Relaxed point defects in Sr3TeBe4N4 (I4/mcm)

Each is one defect in a periodic cell, named by the atoms that it adds and removes. Nearby atoms may have rearranged, and its site needn't be the most stable one. Unless it was free, the lattice is the bulk crystal's, which may come from another functional.

One N vacancy (Be32N31Sr24Te8), relaxed in r2SCAN:
95
Lattice="0 11.243 0 11.243 0 0 14.0537 14.0537 -11.4988" pbc="T T T"
Te 22.487 14.055 -11.493
Te 14.057 16.868 -11.481
Te 16.858 19.668 -11.493
Te 19.678 22.489 -11.493
Sr 14.047 14.04 -9.555
Sr 16.907 16.801 -9.62
Sr 22.472 16.857 -9.555
Sr 13.99 19.717 -9.62
Sr 19.689 19.681 -9.573
Sr 16.87 22.499 -9.573
Sr 19.68 14.043 -9.538
Sr 22.475 22.491 -9.538
N 12.182 9.386 -7.654
N 17.801 9.369 -7.656
N 17.818 14.993 -7.654
Be 14.734 17.545 -7.666
Be 17.654 18.997 -7.65
Be 16.186 20.465 -7.65
N 9.371 10.287 -7.643
N 14.996 10.27 -7.645
Be 13.332 10.529 -7.649
Be 18.967 10.535 -7.65
Be 14.762 11.956 -7.648
Be 20.385 11.953 -7.641
N 13.107 12.188 -7.644
N 18.719 12.182 -7.643
N 10.295 13.106 -7.638
N 15.908 13.109 -7.644
Be 11.957 13.341 -7.643
Be 17.573 13.333 -7.648
Be 10.531 14.768 -7.643
Be 16.163 14.769 -7.647
N 12.199 15.01 -7.646
N 9.377 15.918 -7.644
N 15.03 15.95 -7.641
Be 18.961 16.143 -7.649
Be 13.343 16.154 -7.647
Be 20.389 17.572 -7.648
N 13.14 17.84 -7.641
N 18.702 17.807 -7.645
N 10.298 18.718 -7.644
Be 11.958 18.974 -7.647
Be 10.522 20.384 -7.648
Sr 8.439 8.43 -5.714
Sr 14.012 8.471 -5.688
Sr 11.236 11.24 -5.743
Sr 16.862 11.249 -5.714
Sr 8.429 14.047 -5.743
Sr 14.054 14.044 -5.735
Sr 16.903 16.822 -5.688
Sr 11.233 16.865 -5.735
Be 9.142 4.906 -3.851
Be 14.763 4.909 -3.857
Be 13.342 6.331 -3.857
N 9.384 6.567 -3.854
N 15.001 6.569 -3.882
N 12.192 7.485 -3.852
Be 4.91 7.72 -3.875
N 7.48 10.291 -3.854
Be 13.338 11.953 -3.851
N 9.38 12.191 -3.854
N 14.999 12.195 -3.854
N 12.189 13.104 -3.861
Be 10.53 13.341 -3.857
Be 11.952 14.763 -3.861
N 10.293 15 -3.861
N 15.917 15.003 -3.852
N 13.102 15.913 -3.866
Be 7.726 6.333 -3.83
N 6.573 7.478 -3.838
Be 10.531 7.719 -3.843
Be 6.329 9.14 -3.839
Be 11.945 9.147 -3.835
N 10.289 9.38 -3.846
N 15.91 9.384 -3.838
N 13.101 10.293 -3.848
Be 9.141 10.531 -3.845
Be 14.765 10.536 -3.83
Be 7.721 11.952 -3.845
N 6.569 13.099 -3.846
Be 4.909 13.342 -3.843
Be 6.336 14.756 -3.835
N 7.482 15.912 -3.848
Sr 2.807 2.818 -1.972
Sr 8.439 2.807 -1.959
Sr 5.614 5.632 -1.961
Sr 11.25 5.617 -1.972
Sr 2.821 8.424 -1.961
Sr 11.239 11.25 -1.959
Sr 8.43 8.436 -1.95
Sr 5.625 11.241 -1.95
Te 5.626 2.808 -0.007
Te 8.423 5.619 -0.013
Te 11.24 8.437 -0.007
Te 2.808 11.234 -0.013
